Relaxed structures: R-3m LiPb(10-11) on P2/c GdTaO4(11-1)

4 cells of LiPb(10-11) on 1 of GdTaO4(11-1), with [1-10-1] along [101]; the film is strained by −1.0% and −4.8% in the plane and +4.7% along its normal. The learned potential PET-MAD placed the film on the substrate, for up to three pairs of terminations. DFT then relaxed up to 6 Å on each side of the interface, with the rest of the substrate held and the rest of the film rigid, and the same atoms of each slab alone.

The interface (12 Gd, 16 Li, 48 O, 16 Pb and 12 Ta atoms), relaxed in r2SCAN+rVV10:
104
Lattice="6.959 0 0 3.3406 6.7157 0 0 0 44.8" pbc="T T F"
O 2.691 3.651 6.508
O 5.067 6.422 6.823
O 6.576 4.017 6.942
O 4.558 0.164 7.251
O 6.938 1.599 7.629
Ta 8.35 2.983 7.647
Gd 3.042 6.039 7.645
Gd 4.833 2.495 7.725
Ta 6.455 5.742 7.768
O 2.727 2.035 8.59
O 4.663 4.595 8.729
O 8.302 4.57 8.698
O 6.349 6.176 9.719
O 5.127 2.012 9.931
O 9.946 6.365 9.896
O 7.839 2.491 10.579
Ta 4.647 5.11 10.624
Gd 2.999 1.565 10.762
Gd 8.127 4.823 10.911
Ta 6.493 1.282 10.99
O 3.285 3.913 11.059
O 1.217 0.072 11.711
O 6.024 4.366 11.655
O 4.766 0.2 11.889
O 6.367 1.757 12.908
O 2.957 1.885 13.086
O 8.449 4.307 13.142
Ta 4.662 0.689 13.806
O 4.215 4.76 13.775
Gd 6.332 3.861 13.939
Gd 1.182 0.369 14.035
Ta 2.853 3.542 14.168
O 6.64 6.186 14.199
O 9.365 6.64 14.833
O 4.557 2.346 14.889
O 8.107 2.474 15.067
O 2.748 4.031 16.086
O 6.298 4.158 16.264
O 4.831 6.58 16.32
O 4.215 0.318 16.953
Ta 8.002 2.963 16.985
Gd 9.673 6.135 17.117
Gd 4.523 2.643 17.213
Ta 6.193 5.815 17.346
O 6.64 1.744 17.377
O 2.406 2.198 18.011
O 7.898 4.62 18.067
O 4.488 4.747 18.245
O 6.089 6.305 19.264
O 9.638 6.434 19.437
O 4.831 2.187 19.487
O 7.551 2.61 20.126
Ta 4.382 5.24 20.162
Gd 2.72 1.703 20.284
Gd 7.855 4.933 20.42
Ta 6.184 1.393 20.494
O 3.027 4.037 20.587
O 0.927 0.184 21.236
O 5.711 4.537 21.282
O 4.478 0.335 21.378
O 6.096 1.897 22.393
O 2.677 1.954 22.573
O 8.211 4.548 22.691
Ta 4.43 0.843 23.307
Gd 0.936 0.572 23.475
Gd 6.07 4 23.572
Ta 2.51 3.601 23.716
O 3.901 4.976 23.765
O 6.426 6.351 23.928
O 4.298 2.49 24.328
O 5.751 0.125 24.406
O 7.852 2.639 24.412
Li 3.366 5.676 25.591
Li 7.545 6.085 25.7
Li 4.146 2.427 26.191
Li 7.502 2.45 26.174
Pb 5.782 4.292 27.424
Pb 2.223 4.188 27.515
Pb 2.219 0.687 27.592
Pb 5.869 0.727 27.899
Li 4.007 2.526 29.387
Li 7.571 2.55 29.431
Li 4.056 5.703 29.487
Li 7.345 5.785 29.466
Pb 2.343 0.769 31.319
Pb 5.823 0.769 31.319
Pb 2.274 4.127 31.319
Pb 5.753 4.127 31.319
Li 4.043 2.452 33.162
Li 7.523 2.452 33.162
Li 3.974 5.81 33.162
Li 7.453 5.81 33.162
Pb 2.332 0.775 34.957
Pb 5.811 0.775 34.957
Pb 2.263 4.133 34.957
Pb 5.742 4.133 34.957
Li 4.041 2.459 36.621
Li 7.521 2.459 36.621
Li 3.972 5.817 36.621
Li 7.451 5.817 36.621
Pb 2.332 0.778 38.45
Pb 5.811 0.778 38.45
Pb 2.262 4.136 38.45
Pb 5.742 4.136 38.45

The slab of P2/c GdTaO4(11-1) alone (12 Gd, 48 O and 12 Ta atoms), relaxed in r2SCAN+rVV10:
72
Lattice="6.959 0 0 3.3406 6.7157 0 0 0 32" pbc="T T F"
O 2.691 3.651 6.938
O 5.067 6.422 7.252
O 6.576 4.017 7.371
O 4.558 0.164 7.68
O 6.938 1.599 8.058
Ta 8.35 2.983 8.076
Gd 3.042 6.039 8.074
Gd 4.833 2.495 8.154
Ta 6.455 5.742 8.197
O 2.727 2.035 9.019
O 8.302 4.57 9.127
O 4.663 4.595 9.158
O 6.349 6.176 10.148
O 9.946 6.365 10.325
O 5.127 2.012 10.36
O 7.839 2.491 11.008
Ta 4.647 5.11 11.053
Gd 2.999 1.565 11.191
Gd 8.127 4.823 11.34
Ta 6.493 1.282 11.419
O 3.285 3.913 11.488
O 1.217 0.072 12.14
O 6.024 4.366 12.084
O 4.766 0.2 12.318
O 6.367 1.757 13.337
O 2.957 1.885 13.515
O 8.449 4.307 13.571
Ta 4.662 0.689 14.236
O 4.215 4.76 14.204
Gd 6.332 3.861 14.368
Gd 1.182 0.369 14.464
Ta 2.853 3.542 14.597
O 6.64 6.186 14.628
O 4.557 2.346 15.318
O 9.365 6.64 15.262
O 8.107 2.474 15.496
O 2.748 4.031 16.515
O 6.298 4.158 16.693
O 4.831 6.58 16.749
O 4.215 0.318 17.382
Ta 8.002 2.963 17.413
Gd 9.673 6.135 17.546
Gd 4.523 2.643 17.642
O 6.64 1.744 17.806
Ta 6.193 5.815 17.775
O 2.406 2.198 18.44
O 7.898 4.62 18.496
O 4.488 4.747 18.674
O 6.089 6.305 19.693
O 4.841 2.159 19.936
O 9.643 6.439 19.882
O 7.553 2.599 20.548
Ta 4.367 5.24 20.596
Gd 2.724 1.685 20.699
Gd 7.851 4.951 20.823
Ta 6.197 1.394 20.98
O 3.029 4.025 21.026
O 0.907 0.157 21.709
O 5.714 4.516 21.686
O 4.494 0.354 21.882
O 6.171 1.917 22.883
O 2.553 1.965 22.94
O 8.153 4.491 23.018
Ta 4.405 0.8 23.84
Gd 6.047 4.026 23.928
Gd 0.858 0.506 23.989
Ta 2.507 3.552 23.992
O 3.91 4.93 24.019
O 6.314 6.368 24.361
O 4.264 2.504 24.698
O 5.762 0.099 24.807
O 8.126 2.905 25.108

The strained slab of R-3m LiPb(10-11) alone (16 Li and 16 Pb atoms), relaxed in r2SCAN+rVV10:
32
Lattice="6.959 0 0 3.3406 6.7157 0 0 0 25.6" pbc="T T F"
Li 4.062 2.454 6.579
Li 7.541 2.454 6.579
Li 3.992 5.812 6.579
Li 7.472 5.812 6.579
Pb 2.356 0.776 8.177
Pb 5.835 0.776 8.177
Pb 2.286 4.134 8.177
Pb 5.766 4.134 8.177
Li 4.062 2.454 10.023
Li 7.541 2.454 10.023
Li 3.992 5.812 10.023
Li 7.472 5.812 10.023
Pb 2.35 0.775 11.891
Pb 5.83 0.775 11.891
Pb 2.281 4.132 11.891
Pb 5.76 4.132 11.891
Li 4.05 2.458 13.733
Li 7.53 2.458 13.733
Li 3.981 5.816 13.733
Li 7.46 5.816 13.733
Pb 2.339 0.781 15.529
Pb 5.818 0.781 15.529
Pb 2.269 4.139 15.529
Pb 5.749 4.139 15.529
Li 4.048 2.465 17.192
Li 7.528 2.465 17.192
Li 3.979 5.823 17.192
Li 7.458 5.823 17.192
Pb 2.339 0.784 19.021
Pb 5.818 0.784 19.021
Pb 2.269 4.142 19.021
Pb 5.749 4.142 19.021

The interface (12 Gd, 16 Li, 48 O, 16 Pb and 12 Ta atoms), relaxed in r2SCAN+rVV10:
104
Lattice="6.959 0 0 3.3406 6.7157 0 0 0 46.08" pbc="T T F"
O 2.691 3.651 6.547
O 5.067 6.422 6.861
O 6.576 4.017 6.981
O 4.558 0.164 7.289
O 6.938 1.599 7.667
Ta 8.35 2.983 7.685
Gd 3.042 6.039 7.684
Gd 4.833 2.495 7.763
Ta 6.455 5.742 7.806
O 2.727 2.035 8.629
O 8.302 4.57 8.737
O 4.663 4.595 8.768
O 6.349 6.176 9.758
O 9.946 6.365 9.934
O 5.127 2.012 9.97
O 7.839 2.491 10.618
Ta 4.647 5.11 10.662
Gd 2.999 1.565 10.801
Gd 8.127 4.823 10.949
Ta 6.493 1.282 11.029
O 3.285 3.913 11.098
O 1.217 0.072 11.749
O 6.024 4.366 11.694
O 4.766 0.2 11.928
O 6.367 1.757 12.946
O 2.957 1.885 13.125
O 8.449 4.307 13.18
Ta 4.662 0.689 13.845
O 4.215 4.76 13.814
Gd 6.332 3.861 13.978
Gd 1.182 0.369 14.074
Ta 2.853 3.542 14.207
O 6.64 6.186 14.238
O 4.557 2.346 14.928
O 9.365 6.64 14.872
O 8.107 2.474 15.106
O 2.748 4.031 16.124
O 6.298 4.158 16.303
O 4.831 6.58 16.358
O 4.215 0.318 16.992
Ta 8.002 2.963 17.023
Gd 9.673 6.135 17.156
Gd 4.523 2.643 17.252
O 6.64 1.744 17.416
Ta 6.193 5.815 17.385
O 2.406 2.198 18.05
O 7.898 4.62 18.105
O 4.488 4.747 18.284
O 6.089 6.305 19.302
O 4.848 2.164 19.541
O 9.643 6.443 19.489
O 7.557 2.603 20.157
Ta 4.372 5.242 20.214
Gd 2.726 1.685 20.295
Gd 7.846 4.95 20.425
Ta 6.204 1.396 20.587
O 3.028 4.03 20.65
O 0.906 0.159 21.321
O 5.715 4.512 21.295
O 4.491 0.359 21.464
O 6.164 1.91 22.498
O 2.559 1.969 22.536
O 8.141 4.498 22.626
Ta 4.395 0.808 23.404
Gd 0.861 0.512 23.64
Ta 2.516 3.571 23.562
Gd 6.046 4.031 23.576
O 3.903 4.933 23.591
O 6.32 6.361 23.899
O 4.247 2.5 24.289
O 5.733 0.084 24.409
O 8.123 2.894 24.685
Pb 5.168 3.192 27.224
Pb 5.201 6.53 27.17
Pb 8.668 6.521 27.195
Pb 1.744 3.175 27.352
Li 3.544 1.475 29.035
Li 6.992 1.498 29.017
Li 6.899 4.894 29.044
Li 3.497 4.898 29.064
Pb 5.239 3.182 30.733
Pb 8.648 6.544 30.734
Pb 1.75 3.2 30.773
Pb 5.158 6.57 30.752
Li 3.531 1.518 32.499
Li 7.01 1.518 32.499
Li 3.462 4.876 32.499
Li 6.941 4.876 32.499
Pb 1.752 3.202 34.341
Pb 5.231 3.202 34.341
Pb 5.162 6.56 34.341
Pb 8.641 6.56 34.341
Li 3.529 1.529 36.217
Li 7.008 1.529 36.217
Li 3.459 4.886 36.217
Li 6.939 4.886 36.217
Pb 1.748 3.209 38.072
Pb 5.227 3.209 38.072
Pb 5.158 6.567 38.072
Pb 8.637 6.567 38.072
Li 3.522 1.53 39.673
Li 7.002 1.53 39.673
Li 3.453 4.888 39.673
Li 6.933 4.888 39.673

The strained slab of R-3m LiPb(10-11) alone (16 Li and 16 Pb atoms), relaxed in r2SCAN+rVV10:
32
Lattice="6.959 0 0 3.3406 6.7157 0 0 0 25.6" pbc="T T F"
Pb 1.728 3.198 6.566
Pb 5.245 3.198 6.551
Pb 5.16 6.557 6.574
Pb 8.63 6.555 6.563
Li 3.533 1.528 8.393
Li 6.997 1.52 8.403
Li 3.459 4.869 8.386
Li 6.932 4.878 8.407
Pb 1.755 3.197 10.078
Pb 5.226 3.198 10.085
Pb 5.157 6.557 10.076
Pb 8.642 6.553 10.08
Li 3.529 1.517 11.875
Li 7.008 1.517 11.875
Li 3.459 4.875 11.875
Li 6.939 4.875 11.875
Pb 1.75 3.201 13.717
Pb 5.229 3.201 13.717
Pb 5.16 6.558 13.717
Pb 8.639 6.558 13.717
Li 3.527 1.527 15.592
Li 7.006 1.527 15.592
Li 3.457 4.885 15.592
Li 6.937 4.885 15.592
Pb 1.746 3.208 17.448
Pb 5.225 3.208 17.448
Pb 5.156 6.566 17.448
Pb 8.635 6.566 17.448
Li 3.52 1.529 19.049
Li 7 1.529 19.049
Li 3.451 4.886 19.049
Li 6.93 4.886 19.049
